Relaxed point defects in PoSe3Be4 (Pm)

Each is one defect in a periodic cell, named by the atoms that it adds and removes. Nearby atoms may have rearranged, and its site needn't be the most stable one. Unless it was free, the lattice is the bulk crystal's, which may come from another functional.

One interstitial H atom (Be24HPo6Se18, charge +1), loosely relaxed in r2SCAN+rVV10:
49
Lattice="9.2085 3.7725 0.0046 3.1089 3.7725 -8.6905 0 11.3176 0" pbc="T T T"
Po 6.276 5.799 -7.591
Po 6.284 9.402 -7.569
Po 6.249 12.996 -7.588
H 6.404 15.028 -7.469
Be 3.814 5.652 -7.415
Be 3.819 9.415 -7.408
Be 3.792 13.147 -7.402
Se 9.41 7.527 -6.466
Se 9.402 11.275 -6.458
Se 9.366 15.06 -6.489
Be 7.248 7.585 -6.164
Be 7.244 11.227 -6.154
Be 7.204 15.088 -6.226
Be 10.144 9.403 -5.421
Be 10.113 13.175 -5.431
Be 10.108 16.946 -5.431
Se 3.183 5.633 -5.331
Se 3.163 9.412 -5.327
Se 3.156 13.158 -5.319
Be 3.948 3.742 -4.362
Be 3.961 7.523 -4.355
Be 3.959 11.284 -4.329
Se 6.235 15.06 -4.261
Se 6.253 7.529 -4.203
Se 6.252 11.284 -4.197
Se 9.283 5.618 -3.347
Se 9.294 9.402 -3.343
Se 9.283 13.182 -3.347
Be 7.004 5.627 -3.209
Be 7.012 9.404 -3.178
Be 7.006 13.185 -3.205
Be 0.88 3.741 -2.396
Be 0.883 7.519 -2.394
Be 0.893 11.288 -2.386
Se 3.123 3.757 -2.298
Se 3.126 7.505 -2.296
Se 3.135 11.293 -2.25
Be 3.906 5.629 -1.312
Be 3.892 9.38 -1.332
Be 3.909 13.208 -1.33
Se 6.108 5.633 -1.124
Se 6.084 9.399 -1.117
Se 6.107 13.193 -1.122
Po 9.169 7.532 -0.059
Po 9.15 11.289 -0.064
Be 6.73 3.756 -0.008
Be 6.702 7.517 -0.007
Be 6.688 11.29 -0.025
Po 9.214 15.054 -0.039

One interstitial H atom (Be24HPo6Se18, charge -1), loosely relaxed in r2SCAN+rVV10:
49
Lattice="9.2085 3.7725 0.0046 3.1089 3.7725 -8.6905 0 11.3176 0" pbc="T T T"
Be 9.815 7.599 -8.647
Po 6.229 9.427 -7.56
Po 6.235 13.204 -7.561
Po 6.255 5.679 -7.546
Be 3.793 5.615 -7.427
Be 3.793 9.452 -7.4
Be 3.768 13.257 -7.421
Se 9.347 7.554 -6.489
Se 9.322 11.287 -6.507
Se 9.286 15.001 -6.528
Be 7.182 7.566 -6.286
Be 7.125 11.316 -6.297
Be 7.101 15.092 -6.281
Be 10.044 9.39 -5.491
Be 10.037 13.145 -5.48
Se 3.114 5.658 -5.338
Se 3.12 9.426 -5.327
Se 3.198 13.204 -5.314
Be 10.278 16.342 -5.026
Be 3.905 7.55 -4.36
Be 3.913 3.788 -4.334
Se 6.184 7.572 -4.258
Be 3.987 11.323 -4.332
H 10.678 15.205 -4.278
Se 6.201 3.787 -4.231
Se 6.243 11.311 -4.248
Se 9.238 9.451 -3.357
Se 9.205 13.154 -3.378
Se 9.135 5.795 -3.293
Be 6.9 5.699 -3.209
Be 6.957 9.432 -3.213
Be 6.945 13.208 -3.201
Be 10.219 15.156 -2.927
Be 10.041 7.602 -2.368
Be 10.034 11.326 -2.382
Se 3.079 3.786 -2.265
Se 3.075 7.563 -2.281
Se 3.173 11.334 -2.256
Be 3.825 5.682 -1.271
Be 3.852 9.44 -1.269
Be 3.864 13.221 -1.255
Se 6.029 5.685 -1.137
Se 6.062 9.434 -1.129
Se 6.067 13.243 -1.116
Po 9.172 15.088 -0.129
Be 6.67 7.544 -0.027
Po 9.145 7.567 -0.028
Be 6.659 11.338 -0.037
Po 9.125 11.336 -0.045

One interstitial H atom (Be64HPo16Se48, atomic moments summing to 0.5 μB), relaxed in r2SCAN+rVV10:
129
Lattice="-6.0995 7.5451 -8.6951 -6.0995 -7.5451 -8.6951 -12.3174 7.5451 8.6859" pbc="T T T"
Be -14.44 1.888 -14.148
Se -12.172 1.885 -14.039
Be -11.397 0 -13.044
Be -11.376 3.773 -13.037
Se -9.109 -3.773 -12.938
Se -9.105 0.002 -12.934
Se -18.32 3.773 -12.95
Se -9.096 3.77 -12.841
Se -15.28 1.887 -12.057
Be -8.365 -1.887 -11.913
Be -8.352 1.876 -11.881
Be -14.476 3.774 -11.09
Se -12.225 -0.001 -10.975
Se -12.236 3.774 -10.974
Be -11.47 -1.888 -9.979
Be -11.477 1.89 -9.979
Be -20.677 5.657 -9.987
Be -11.476 5.659 -9.979
Se -9.252 -1.889 -9.823
Se -9.262 1.879 -9.807
Se -18.462 5.659 -9.834
Se -9.261 5.667 -9.807
Po -6.193 0.01 -8.763
Po -15.386 3.774 -8.756
Po -6.179 3.775 -8.751
Be -8.633 -3.77 -8.709
Po -6.155 -3.77 -8.75
Be -8.659 -0.002 -8.703
Be -17.856 3.774 -8.717
Be -8.651 3.773 -8.707
Po -12.17 -1.889 -7.568
Po -12.168 1.885 -7.567
Po -21.377 5.65 -7.571
Po -12.167 5.658 -7.567
Be -5.397 -5.673 -7.432
Be -5.407 -1.863 -7.433
Be -14.614 1.887 -7.43
Be -5.41 1.887 -7.423
Be -14.613 5.661 -7.431
Be -5.409 5.662 -7.423
Se -9.08 -3.772 -6.484
Se -9.09 -0.003 -6.478
Se -18.299 3.772 -6.489
Se -9.088 3.773 -6.483
Se -18.292 7.543 -6.491
Se -9.09 7.549 -6.478
Be -11.291 -3.772 -6.288
Be -11.299 -0.003 -6.287
Be -20.507 3.77 -6.286
Be -11.297 3.772 -6.289
Be -20.491 7.518 -6.275
Be -11.299 7.547 -6.287
Be -8.342 -1.886 -5.452
Be -17.559 1.889 -5.458
Be -8.353 1.887 -5.453
Be -17.559 5.659 -5.46
Be -8.353 5.661 -5.454
Be -17.591 9.454 -5.474
Se -15.297 5.66 -5.351
Se -15.317 9.442 -5.357
Se -6.074 -1.882 -5.343
Se -15.298 1.885 -5.35
Se -6.089 1.887 -5.341
Se -6.089 5.659 -5.34
Be -14.515 -0.01 -4.369
Be -14.504 3.773 -4.367
Be -14.515 7.557 -4.372
Se -12.223 -0.004 -4.254
Be -5.299 0.002 -4.349
Se -12.216 3.773 -4.254
Be -5.301 3.773 -4.348
Se -12.223 7.55 -4.255
Se -3.006 -0.002 -4.235
Se -9.18 -1.885 -3.361
Se -18.39 1.888 -3.365
Se -9.182 1.886 -3.362
Se -18.39 5.659 -3.367
Se -9.182 5.661 -3.362
Se -18.387 9.431 -3.365
Be -11.474 -1.887 -3.23
Be -2.252 -1.878 -3.186
Be -11.472 1.885 -3.233
Be -2.265 1.888 -3.215
Be -11.472 5.662 -3.234
Be -11.474 9.434 -3.23
Be -8.371 0.001 -2.396
Be -17.581 3.774 -2.403
Be -8.382 3.774 -2.391
Be -17.583 7.547 -2.406
Be -8.371 7.547 -2.397
Be -17.583 11.319 -2.399
Se -15.337 -0.008 -2.3
Se -6.125 0.003 -2.279
Se -15.333 3.773 -2.298
Se -6.134 3.773 -2.28
Se -15.338 7.555 -2.302
Se -15.337 11.318 -2.289
Be -14.564 1.878 -1.336
Be -5.37 1.891 -1.283
Be -14.562 5.667 -1.345
Be -14.577 9.435 -1.294
Se -12.359 1.886 -1.146
Se -3.152 1.891 -1.127
Se -12.359 5.662 -1.146
Se -12.363 9.434 -1.139
Po -9.285 0.001 -0.064
Po -0.09 -0.004 -0.064
Po -9.307 3.774 -0.057
Po -9.285 7.547 -0.064
Be -11.757 0 -0.026
Be -2.556 0.005 -0.008
Be -11.783 3.774 -0.007
Be -11.757 7.549 -0.026
Po -15.265 1.807 1.07
Po -6.069 1.888 1.127
Po -15.272 5.747 1.064
Po -15.278 9.432 1.123
Be -8.518 1.892 1.264
Be -8.518 5.656 1.265
H -16.169 3.834 2.16
Se -12.294 3.775 2.201
Se -12.192 7.547 2.205
Be -14.624 3.77 2.411
Be -14.389 7.572 2.429
Be -11.489 5.638 3.223
Se -9.216 5.65 3.34
Be -8.414 3.773 4.332
Se -12.287 5.661 5.331
Be -11.483 7.545 6.292
